Relaxed surfaces of PtPd2Mo9 (C2/m)

Miller indices refer to the conventional cell with roughly a = 4.5 Å, b = 3.1 Å, c = 26.6 Å, beta = 93.4°. A slab's termination, or an adsorbate's site, needn't be the most stable one. Unless it was free, the lattice is the bulk crystal's, which may come from another functional.

A (001) slab (9 Mo, 2 Pd and 1 Pt atoms), relaxed in r2SCAN with the first 6 atoms held:
12
Lattice="2.7246 0 0 -0.9136 2.5668 0 0 0 38.9167" pbc="T T F"
Pt 2.651 0.052 6.085
Pd 0.485 1.58 8.328
Mo 1.889 0.59 10.44
Mo 0.09 1.859 12.65
Mo 1.918 0.569 14.88
Mo 0.1 1.851 17.11
Mo 1.919 0.568 19.342
Mo 0.099 1.852 21.573
Mo 1.92 0.568 23.803
Mo 0.11 1.845 26.033
Mo 1.949 0.547 28.232
Pd -0.306 2.138 30.357

A (001) slab with H2O added as an adsorbate (2 H, 54 Mo, 1 O, 12 Pd and 6 Pt atoms), relaxed in r2SCAN with the first 36 atoms held:
75
Lattice="3.6219 5.1337 0 -6.3628 2.5668 0 0 0 38.9167" pbc="T T F"
Pt -0.074 0.052 6.085
Pt -3.712 2.619 6.085
Pt -0.987 2.619 6.085
Pt 1.737 2.619 6.085
Pt -1.901 5.186 6.085
Pt 0.824 5.186 6.085
Pd -2.24 1.58 8.328
Pd 0.485 1.58 8.328
Pd -3.153 4.147 8.328
Pd -0.429 4.147 8.328
Pd 2.296 4.147 8.328
Pd -1.343 6.714 8.328
Mo -0.836 0.59 10.44
Mo -4.474 3.157 10.44
Mo -1.75 3.157 10.44
Mo 0.975 3.157 10.44
Mo -2.663 5.723 10.44
Mo 0.061 5.723 10.44
Mo -2.635 1.859 12.65
Mo 0.09 1.859 12.65
Mo -3.548 4.426 12.65
Mo -0.824 4.426 12.65
Mo 1.901 4.426 12.65
Mo -1.737 6.993 12.65
Mo -0.806 0.569 14.88
Mo -4.444 3.136 14.88
Mo -1.72 3.136 14.88
Mo 1.005 3.136 14.88
Mo -2.633 5.702 14.88
Mo 0.091 5.702 14.88
Mo -2.624 1.851 17.11
Mo 0.1 1.851 17.11
Mo -3.538 4.418 17.11
Mo -0.813 4.418 17.11
Mo 1.911 4.418 17.11
Mo -1.727 6.985 17.11
Mo -0.806 0.569 19.345
Mo -4.443 3.136 19.344
Mo -1.719 3.136 19.344
Mo 1.006 3.136 19.344
Mo -2.632 5.703 19.344
Mo 0.092 5.703 19.344
Mo -2.624 1.854 21.579
Mo 0.101 1.854 21.578
Mo -3.538 4.421 21.578
Mo -0.812 4.42 21.578
Mo 1.912 4.421 21.577
Mo -1.727 6.988 21.578
Mo -0.803 0.57 23.81
Mo -4.441 3.136 23.811
Mo -1.717 3.136 23.81
Mo 1.007 3.136 23.811
Mo -2.629 5.702 23.809
Mo 0.093 5.704 23.809
Mo -2.614 1.85 26.036
Mo 0.108 1.85 26.039
Mo -3.531 4.417 26.039
Mo -0.807 4.416 26.042
Mo 1.923 4.415 26.032
Mo -1.72 6.986 26.039
Mo -0.788 0.55 28.248
Mo -4.414 3.118 28.231
Mo -1.693 3.116 28.236
Mo 1.035 3.124 28.246
Mo -2.613 5.694 28.249
Mo 0.126 5.686 28.223
Pd -3.045 2.141 30.359
Pd -0.306 2.157 30.39
Pd -3.936 4.713 30.364
Pd -1.218 4.728 30.355
Pd 1.501 4.711 30.369
Pd -2.141 7.277 30.364
H -0.672 1.023 32.839
O -0.482 1.97 32.83
H -1.346 2.391 32.918

A (001) slab with H2O added as an adsorbate (2 H, 54 Mo, 1 O, 12 Pd and 6 Pt atoms), relaxed in r2SCAN with the first 36 atoms held:
75
Lattice="3.6219 5.1337 0 -6.3628 2.5668 0 0 0 38.9167" pbc="T T F"
Pd -3.031 2.138 6.06
Pd -0.306 2.138 6.06
Pd -3.945 4.705 6.06
Pd -1.22 4.705 6.06
Pd 1.505 4.705 6.06
Pd -2.134 7.272 6.06
Mo -0.776 0.547 8.184
Mo -4.414 3.114 8.184
Mo -1.69 3.114 8.184
Mo 1.035 3.114 8.184
Mo -2.603 5.681 8.184
Mo 0.121 5.681 8.184
Mo -2.615 1.845 10.384
Mo 0.11 1.845 10.384
Mo -3.528 4.412 10.384
Mo -0.804 4.412 10.384
Mo 1.921 4.412 10.384
Mo -1.717 6.978 10.384
Mo -0.805 0.568 12.614
Mo -4.443 3.135 12.614
Mo -1.719 3.135 12.614
Mo 1.006 3.135 12.614
Mo -2.632 5.702 12.614
Mo 0.092 5.702 12.614
Mo -2.625 1.852 14.844
Mo 0.099 1.852 14.844
Mo -3.539 4.419 14.844
Mo -0.814 4.419 14.844
Mo 1.91 4.419 14.844
Mo -1.728 6.986 14.844
Mo -0.806 0.568 17.075
Mo -4.444 3.135 17.075
Mo -1.719 3.135 17.075
Mo 1.005 3.135 17.075
Mo -2.633 5.702 17.075
Mo 0.092 5.702 17.075
Mo -2.624 1.851 19.31
Mo 0.101 1.85 19.308
Mo -3.538 4.418 19.309
Mo -0.813 4.417 19.309
Mo 1.911 4.418 19.309
Mo -1.727 6.984 19.309
Mo -0.805 0.566 21.539
Mo -4.446 3.135 21.541
Mo -1.719 3.133 21.538
Mo 1.003 3.136 21.54
Mo -2.632 5.699 21.539
Mo 0.09 5.703 21.54
Mo -2.632 1.855 23.767
Mo 0.085 1.86 23.776
Mo -3.545 4.424 23.763
Mo -0.827 4.426 23.777
Mo 1.904 4.424 23.767
Mo -1.741 6.993 23.776
Mo -0.842 0.563 26.008
Mo -1.759 3.13 26.006
Mo -4.465 3.178 25.967
Mo 0.981 3.178 25.977
Mo -2.674 5.696 26.001
Mo 0.074 5.742 25.969
Pd -1.361 6.771 28.037
Pd 0.472 1.645 28.053
Pd -0.466 4.189 28.064
Pd -2.231 1.521 28.161
Pd -3.159 4.082 28.153
Pd 2.286 4.081 28.156
Pt -0.064 0.275 30.35
Pt -3.734 2.35 30.39
Pt -0.981 2.858 30.372
Pt -4.615 4.921 30.4
Pt 0.836 4.928 30.396
Pt -1.899 5.422 30.351
H -0.933 1.565 32.837
H -2.221 2.38 32.849
O -1.259 2.473 32.883

A (001) slab with H2O added as an adsorbate (2 H, 54 Mo, 1 O, 12 Pd and 6 Pt atoms), relaxed in r2SCAN with the first 36 atoms held:
75
Lattice="3.6219 5.1337 0 -6.3628 2.5668 0 0 0 38.9167" pbc="T T F"
Pt -0.074 0.052 6.085
Pt -3.712 2.619 6.085
Pt -0.987 2.619 6.085
Pt 1.737 2.619 6.085
Pt -1.901 5.186 6.085
Pt 0.824 5.186 6.085
Pd -2.24 1.58 8.328
Pd 0.485 1.58 8.328
Pd -3.153 4.147 8.328
Pd -0.429 4.147 8.328
Pd 2.296 4.147 8.328
Pd -1.343 6.714 8.328
Mo -0.836 0.59 10.44
Mo -4.474 3.157 10.44
Mo -1.75 3.157 10.44
Mo 0.975 3.157 10.44
Mo -2.663 5.723 10.44
Mo 0.061 5.723 10.44
Mo -2.635 1.859 12.65
Mo 0.09 1.859 12.65
Mo -3.548 4.426 12.65
Mo -0.824 4.426 12.65
Mo 1.901 4.426 12.65
Mo -1.737 6.993 12.65
Mo -0.806 0.569 14.88
Mo -4.444 3.136 14.88
Mo -1.72 3.136 14.88
Mo 1.005 3.136 14.88
Mo -2.633 5.702 14.88
Mo 0.091 5.702 14.88
Mo -2.624 1.851 17.11
Mo 0.1 1.851 17.11
Mo -3.538 4.418 17.11
Mo -0.813 4.418 17.11
Mo 1.911 4.418 17.11
Mo -1.727 6.985 17.11
Mo -0.806 0.569 19.344
Mo -4.444 3.135 19.344
Mo -1.72 3.135 19.344
Mo 1.004 3.135 19.344
Mo -2.633 5.702 19.344
Mo 0.091 5.702 19.344
Mo -2.626 1.851 21.578
Mo 0.099 1.851 21.577
Mo -3.54 4.419 21.578
Mo -0.815 4.418 21.578
Mo 1.909 4.418 21.578
Mo -1.729 6.985 21.578
Mo -0.807 0.566 23.81
Mo -4.443 3.132 23.809
Mo -1.721 3.134 23.808
Mo 1.005 3.133 23.81
Mo -2.633 5.7 23.81
Mo 0.092 5.7 23.811
Mo -2.62 1.844 26.042
Mo 0.105 1.844 26.032
Mo -3.533 4.413 26.041
Mo -0.808 4.412 26.035
Mo 1.916 4.411 26.039
Mo -1.725 6.98 26.039
Mo -4.429 3.119 28.237
Mo -1.689 3.118 28.234
Mo 1.02 3.112 28.239
Mo -2.605 5.683 28.238
Mo 0.115 5.67 28.234
Mo -0.778 0.558 28.253
Pd -3.034 2.139 30.349
Pd -0.314 2.153 30.373
Pd -3.959 4.688 30.357
Pd -1.245 4.713 30.371
Pd 1.488 4.695 30.389
Pd -2.129 7.289 30.365
O 1.835 4.701 32.822
H 2.323 5.536 32.836
H 2.523 4.024 32.86

A (001) slab (54 Mo, 12 Pd and 6 Pt atoms), relaxed in r2SCAN with the first 36 atoms held:
72
Lattice="3.6219 5.1337 0 -6.3628 2.5668 0 0 0 38.9167" pbc="T T F"
Pd -3.031 2.138 6.06
Pd -0.306 2.138 6.06
Pd -3.945 4.705 6.06
Pd -1.22 4.705 6.06
Pd 1.505 4.705 6.06
Pd -2.134 7.272 6.06
Mo -0.776 0.547 8.184
Mo -4.414 3.114 8.184
Mo -1.69 3.114 8.184
Mo 1.035 3.114 8.184
Mo -2.603 5.681 8.184
Mo 0.121 5.681 8.184
Mo -2.615 1.845 10.384
Mo 0.11 1.845 10.384
Mo -3.528 4.412 10.384
Mo -0.804 4.412 10.384
Mo 1.921 4.412 10.384
Mo -1.717 6.978 10.384
Mo -0.805 0.568 12.614
Mo -4.443 3.135 12.614
Mo -1.719 3.135 12.614
Mo 1.006 3.135 12.614
Mo -2.632 5.702 12.614
Mo 0.092 5.702 12.614
Mo -2.625 1.852 14.844
Mo 0.099 1.852 14.844
Mo -3.539 4.419 14.844
Mo -0.814 4.419 14.844
Mo 1.91 4.419 14.844
Mo -1.728 6.986 14.844
Mo -0.806 0.568 17.075
Mo -4.444 3.135 17.075
Mo -1.719 3.135 17.075
Mo 1.005 3.135 17.075
Mo -2.633 5.702 17.075
Mo 0.092 5.702 17.075
Mo -2.625 1.852 19.309
Mo 0.1 1.851 19.308
Mo -3.538 4.418 19.309
Mo -0.813 4.418 19.309
Mo 1.911 4.418 19.309
Mo -1.727 6.985 19.308
Mo -0.805 0.567 21.538
Mo -4.446 3.136 21.54
Mo -1.719 3.134 21.539
Mo 1.003 3.136 21.54
Mo -2.633 5.701 21.538
Mo 0.089 5.703 21.54
Mo -2.631 1.858 23.764
Mo 0.086 1.86 23.776
Mo -3.545 4.425 23.764
Mo -0.828 4.427 23.776
Mo 1.904 4.425 23.764
Mo -1.742 6.994 23.776
Mo -0.843 0.561 26.004
Mo -1.757 3.128 26.004
Mo -4.465 3.182 25.971
Mo 0.984 3.182 25.971
Mo -2.671 5.695 26.004
Mo 0.071 5.749 25.971
Pd 0.462 1.653 28.046
Pd -0.451 4.22 28.046
Pd -1.365 6.787 28.047
Pd -2.243 1.504 28.157
Pd -3.156 4.071 28.158
Pd 2.293 4.071 28.158
Pt -0.075 0.272 30.347
Pt -0.988 2.838 30.347
Pt -1.902 5.405 30.348
Pt -3.718 2.34 30.395
Pt -4.632 4.906 30.395
Pt 0.817 4.906 30.395

A (001) slab with NH3 added as an adsorbate (3 H, 54 Mo, 1 N, 12 Pd and 6 Pt atoms), relaxed in r2SCAN with the first 36 atoms held:
76
Lattice="3.6219 5.1337 0 -6.3628 2.5668 0 0 0 38.9167" pbc="T T F"
Pd -3.031 2.138 6.06
Pd -0.306 2.138 6.06
Pd -3.945 4.705 6.06
Pd -1.22 4.705 6.06
Pd 1.505 4.705 6.06
Pd -2.134 7.272 6.06
Mo -0.776 0.547 8.184
Mo -4.414 3.114 8.184
Mo -1.69 3.114 8.184
Mo 1.035 3.114 8.184
Mo -2.603 5.681 8.184
Mo 0.121 5.681 8.184
Mo -2.615 1.845 10.384
Mo 0.11 1.845 10.384
Mo -3.528 4.412 10.384
Mo -0.804 4.412 10.384
Mo 1.921 4.412 10.384
Mo -1.717 6.978 10.384
Mo -0.805 0.568 12.614
Mo -4.443 3.135 12.614
Mo -1.719 3.135 12.614
Mo 1.006 3.135 12.614
Mo -2.632 5.702 12.614
Mo 0.092 5.702 12.614
Mo -2.625 1.852 14.844
Mo 0.099 1.852 14.844
Mo -3.539 4.419 14.844
Mo -0.814 4.419 14.844
Mo 1.91 4.419 14.844
Mo -1.728 6.986 14.844
Mo -0.806 0.568 17.075
Mo -4.444 3.135 17.075
Mo -1.719 3.135 17.075
Mo 1.005 3.135 17.075
Mo -2.633 5.702 17.075
Mo 0.092 5.702 17.075
Mo -2.626 1.852 19.308
Mo 0.1 1.851 19.31
Mo -3.538 4.417 19.309
Mo -0.814 4.418 19.31
Mo 1.911 4.418 19.31
Mo -1.727 6.984 19.308
Mo -0.809 0.568 21.539
Mo -4.445 3.135 21.541
Mo -1.721 3.135 21.542
Mo 1.005 3.133 21.539
Mo -2.637 5.704 21.54
Mo 0.091 5.7 21.54
Mo -2.638 1.858 23.774
Mo 0.095 1.858 23.771
Mo -3.55 4.423 23.776
Mo -0.825 4.426 23.76
Mo 1.897 4.423 23.778
Mo -1.737 6.992 23.765
Mo -0.834 0.613 25.981
Mo -4.479 3.113 26.013
Mo 0.974 3.122 25.979
Mo -1.742 3.187 25.966
Mo 0.057 5.681 25.989
Mo -2.655 5.76 25.981
Pd -2.283 1.664 28.041
Pd -3.192 4.239 28.042
Pd -0.41 4.053 28.146
Pd 2.303 4.262 28.085
Pd 0.463 1.466 28.165
Pd -1.343 6.612 28.179
Pt -3.685 2.837 30.349
Pt 1.693 2.81 30.342
Pt -1.015 2.324 30.393
Pt -1.9 4.87 30.397
Pt 0.785 5.391 30.353
Pt -2.81 7.446 30.434
N -2.645 7.582 32.589
H 0.402 0.82 32.819
H -1.966 6.904 32.913
H 2.81 4.833 33.001

A (001) slab with NH3 added as an adsorbate (3 H, 54 Mo, 1 N, 12 Pd and 6 Pt atoms), relaxed in r2SCAN with the first 36 atoms held:
76
Lattice="3.6219 5.1337 0 -6.3628 2.5668 0 0 0 38.9167" pbc="T T F"
Pt -0.074 0.052 6.085
Pt -3.712 2.619 6.085
Pt -0.987 2.619 6.085
Pt 1.737 2.619 6.085
Pt -1.901 5.186 6.085
Pt 0.824 5.186 6.085
Pd -2.24 1.58 8.328
Pd 0.485 1.58 8.328
Pd -3.153 4.147 8.328
Pd -0.429 4.147 8.328
Pd 2.296 4.147 8.328
Pd -1.343 6.714 8.328
Mo -0.836 0.59 10.44
Mo -4.474 3.157 10.44
Mo -1.75 3.157 10.44
Mo 0.975 3.157 10.44
Mo -2.663 5.723 10.44
Mo 0.061 5.723 10.44
Mo -2.635 1.859 12.65
Mo 0.09 1.859 12.65
Mo -3.548 4.426 12.65
Mo -0.824 4.426 12.65
Mo 1.901 4.426 12.65
Mo -1.737 6.993 12.65
Mo -0.806 0.569 14.88
Mo -4.444 3.136 14.88
Mo -1.72 3.136 14.88
Mo 1.005 3.136 14.88
Mo -2.633 5.702 14.88
Mo 0.091 5.702 14.88
Mo -2.624 1.851 17.11
Mo 0.1 1.851 17.11
Mo -3.538 4.418 17.11
Mo -0.813 4.418 17.11
Mo 1.911 4.418 17.11
Mo -1.727 6.985 17.11
Mo -0.806 0.569 19.344
Mo -4.443 3.135 19.345
Mo -1.719 3.136 19.344
Mo 1.006 3.136 19.344
Mo -2.632 5.702 19.344
Mo 0.092 5.703 19.344
Mo -2.624 1.853 21.578
Mo 0.101 1.853 21.578
Mo -3.538 4.42 21.577
Mo -0.812 4.42 21.578
Mo 1.912 4.42 21.576
Mo -1.727 6.987 21.578
Mo -0.802 0.569 23.809
Mo -4.44 3.135 23.81
Mo -1.717 3.135 23.809
Mo 1.007 3.135 23.81
Mo -2.628 5.701 23.808
Mo 0.093 5.704 23.808
Mo -2.612 1.847 26.036
Mo 0.109 1.847 26.036
Mo -3.532 4.416 26.039
Mo -0.807 4.414 26.043
Mo 1.923 4.412 26.032
Mo -1.719 6.984 26.042
Mo -0.785 0.551 28.248
Mo -4.411 3.122 28.232
Mo -1.688 3.104 28.229
Mo 1.034 3.127 28.249
Mo -2.615 5.688 28.248
Mo 0.129 5.689 28.223
Pd -1.212 4.713 30.346
Pd -3.048 2.143 30.364
Pd -0.308 2.135 30.418
Pd -3.928 4.721 30.365
Pd 1.509 4.718 30.368
Pd -2.138 7.257 30.359
N -0.184 2.115 32.691
H -0.041 1.169 33.025
H 0.592 2.691 32.996
H -1.042 2.48 33.087
